Relaxed surfaces of Ba8Bi4O3 (I4/mmm)

Miller indices refer to the conventional cell with roughly a = 5.2 Å, c = 39.5 Å. A slab's termination, or an adsorbate's site, needn't be the most stable one. Unless it was free, the lattice is the bulk crystal's, which may come from another functional.

A (219) slab (48 Ba, 24 Bi and 18 O atoms), relaxed in r2SCAN+rVV10 with the first 32 atoms held:
90
Lattice="11.5536 0 0 -3.4661 22.237 0 0 0 28.072" pbc="T T F"
Ba 5.777 14.09 12.002
Ba -1.155 21.534 11.985
Bi 1.155 6.076 12.32
Ba 3.466 3.242 12.513
O 9.243 3.242 12.513
Ba 8.088 10.625 12.528
Ba 6.932 18.095 12.497
Bi 5.777 0.407 12.705
Ba 4.621 7.186 13.04
Ba 9.243 14.63 13.023
Bi 0 11.394 13.428
O 3.466 13.856 13.433
Ba 6.932 3.782 13.534
O 6.932 15.945 13.635
Bi -1.155 18.406 13.64
Ba 9.243 0.378 14.028
Ba 1.155 15.17 14.044
Bi 8.088 7.157 14.363
Ba 2.311 19.176 14.54
O 4.621 4.322 14.555
Ba 10.398 4.322 14.555
Ba 3.466 11.705 14.57
Bi 1.155 1.487 14.747
Ba 0 8.267 15.083
Ba 4.621 15.711 15.066
Bi 6.932 12.475 15.47
O -1.155 14.936 15.475
Ba 2.311 4.862 15.576
O 2.311 17.025 15.677
Bi 5.777 19.487 15.682
Ba 4.621 1.458 16.07
Ba 8.088 16.251 16.087
Ba 0.933 1.17 8.339
Bi 10.596 4.168 8.259
Ba 8.29 19.271 8.318
Ba 4.793 16.054 8.638
Bi -0.203 20.622 8.629
Ba 4.66 1.619 8.804
Ba 5.984 8.047 8.787
O 6.726 0.655 9
Ba 6.744 12.461 9.138
Ba 2.26 4.912 9.252
Bi 9.014 9.392 9.316
Bi 8.167 16.097 9.43
O 4.792 13.978 9.554
O 0.949 11.932 9.784
Ba 3.347 20.696 9.932
O 2.237 2.527 10.008
Ba -1.163 13.044 10.046
Ba 8.177 2.198 10.11
Bi 5.72 4.976 10.263
Ba 1.046 9.709 10.379
Ba -0.016 17.089 10.558
Bi 6.986 21.568 10.61
Ba 2.462 13.478 10.932
Ba 9.284 6.181 10.982
Bi 4.662 10.199 11.173
O 7.955 12.765 11.308
Ba -0.08 2.684 11.51
O 0.026 14.856 11.504
Bi 3.448 17.362 11.579
Ba -2.38 20.395 16.21
Ba 5.807 5.298 16.611
O -0.003 5.762 16.628
Ba -1.181 12.828 16.667
Bi 8.185 2.581 16.85
Bi 3.513 8.279 16.766
Ba 0.038 16.739 16.898
Ba 7.047 9.232 17.012
Bi 2.395 13.705 17.547
O 5.769 16.061 17.621
Bi 1.018 20.553 17.719
Ba 9.152 6.079 17.798
Ba 0.118 2.191 18.058
Ba 3.311 17.42 18.112
O -2.251 17.46 18.22
O 6.84 6.941 18.372
Bi -1.158 9.368 18.438
Ba 5.886 13.931 18.506
Ba 1.087 6.602 18.618
O 0.941 18.573 18.604
Ba 4.53 21.308 18.74
Bi 3.318 3.872 18.843
Ba 1.965 10.668 18.832
Ba 6.75 17.96 19.16
O 4.62 19.074 19.339
Bi 8.083 21.287 19.361
Bi -2.169 15.548 19.451
Ba 5.111 6.843 19.838
Ba -0.999 18.775 20.037
